Relaxed surfaces of Cu7Sb2Te2 (P4mm)

Miller indices refer to the conventional cell with roughly a = 4.0 Å, c = 11.9 Å. A slab's termination, or an adsorbate's site, needn't be the most stable one. Unless it was free, the lattice is the bulk crystal's, which may come from another functional.

A (001) slab (Cu7Sb2Te2), relaxed in r2SCAN with the first 4 atoms held:
11
Lattice="4.0239 0 0 0 4.0239 0 0 0 23.7416" pbc="T T F"
Cu 0 0 10.369
Sb 2.012 2.012 10.556
Sb 0 0 13.005
Cu 2.012 2.012 13.166
Te 0 0 7.127
Cu 2.012 0 8.767
Cu 0 2.012 8.767
Cu 2.012 0 14.798
Cu 0 2.012 14.798
Cu 0 0 16.292
Te 2.012 2.012 16.761
